Relaxed crystal structures

CdIn4Sb4S (Imm2), relaxed in r2SCAN+rVV10:
{"group": "Imm2", "cell": {"a": 4.552, "b": 22.569, "c": 6.345}, "sites": [["Cd", "2a", 0, 0, 0.02], ["S", "2b", 0, 0.5, 0.7399], ["In", "4d", 0, 0.2014, -0.0459], ["In", "4d", 0, 0.4066, 0.9754], ["Sb", "4d", 0, 0.094, 0.7317], ["Sb", "4d", 0, 0.3055, 0.7126]]}

InSb (F-43m), no spin, relaxed in r2SCAN+rVV10:
{"group": "F-43m", "cell": {"a": 6.52}, "sites": [["In", "4a", 0, 0, 0], ["Sb", "4c", 0.25, 0.25, 0.25]]}
